Relaxed crystal structures

Hg2P2Se6 (C2/c), relaxed in r2SCAN+rVV10:
{"group": "C2/c", "cell": {"a": 6.572, "b": 11.445, "c": 13.692, "beta": 98.29}, "sites": [["Hg", "8f", 0.3235, 0.5917, 0.0606], ["P", "8f", 0.294, 0.2661, 0.0832], ["Se", "8f", 0.6279, 0.3003, 0.1124], ["Se", "8f", 0.1189, 0.4186, 0.1227], ["Se", "8f", 0.2142, 0.1096, 0.1583]]}

CsPSe4 (C2/m), relaxed in r2SCAN+rVV10:
{"group": "C2/m", "cell": {"a": 14.647, "b": 7.482, "c": 9.029, "beta": 102.82}, "sites": [["Cs", "4i", 0.7911, 0, 0.2633], ["P", "4i", 0.1218, 0, 0.1736], ["Se", "4i", 0.2706, 0, 0.1943], ["Se", "4i", 0.0567, 0, 0.3597], ["Se", "8j", 0.0818, 0.2412, 0.0159]]}

AuPSe4 (P42/mcm), relaxed in r2SCAN+rVV10:
{"group": "P4_2/mcm", "cell": {"a": 5.477, "c": 13.016}, "sites": [["Au", "2a", 0, 0, 0], ["P", "2b", 0, 0, 0.25], ["Se", "8o", 0.2159, 0.2159, 0.1399]]}

Hg2P2Se5S (Cc), relaxed in r2SCAN+rVV10:
{"group": "Cc", "cell": {"a": 6.557, "b": 11.367, "c": 13.564, "beta": 97.15}, "sites": [["Hg", "4a", 0.3235, 0.5903, 0.0606], ["Hg", "4a", 0.189, 0.9111, 0.9514], ["P", "4a", 0.2974, 0.2636, 0.091], ["P", "4a", 0.2205, 0.2353, 0.9229], ["Se", "4a", 0.6316, 0.2993, 0.1217], ["Se", "4a", 0.8863, 0.2025, 0.8924], ["Se", "4a", 0.1276, 0.4197, 0.1325], ["Se", "4a", 0.3947, 0.0811, 0.8825], ["S", "4a", 0.2116, 0.1184, 0.1574], ["Se", "4a", 0.3051, 0.3918, 0.8469]]}

Hg2P2Se6 (C2/c), relaxed in r2SCAN:
{"group": "C2/c", "cell": {"a": 6.662, "b": 11.532, "c": 14.198, "beta": 98.53}, "sites": [["Hg", "8f", 0.3279, 0.5913, 0.0562], ["P", "8f", 0.2947, 0.2671, 0.0806], ["Se", "8f", 0.6257, 0.2982, 0.1084], ["Se", "8f", 0.1273, 0.4207, 0.1183], ["Se", "8f", 0.2119, 0.1147, 0.155]]}
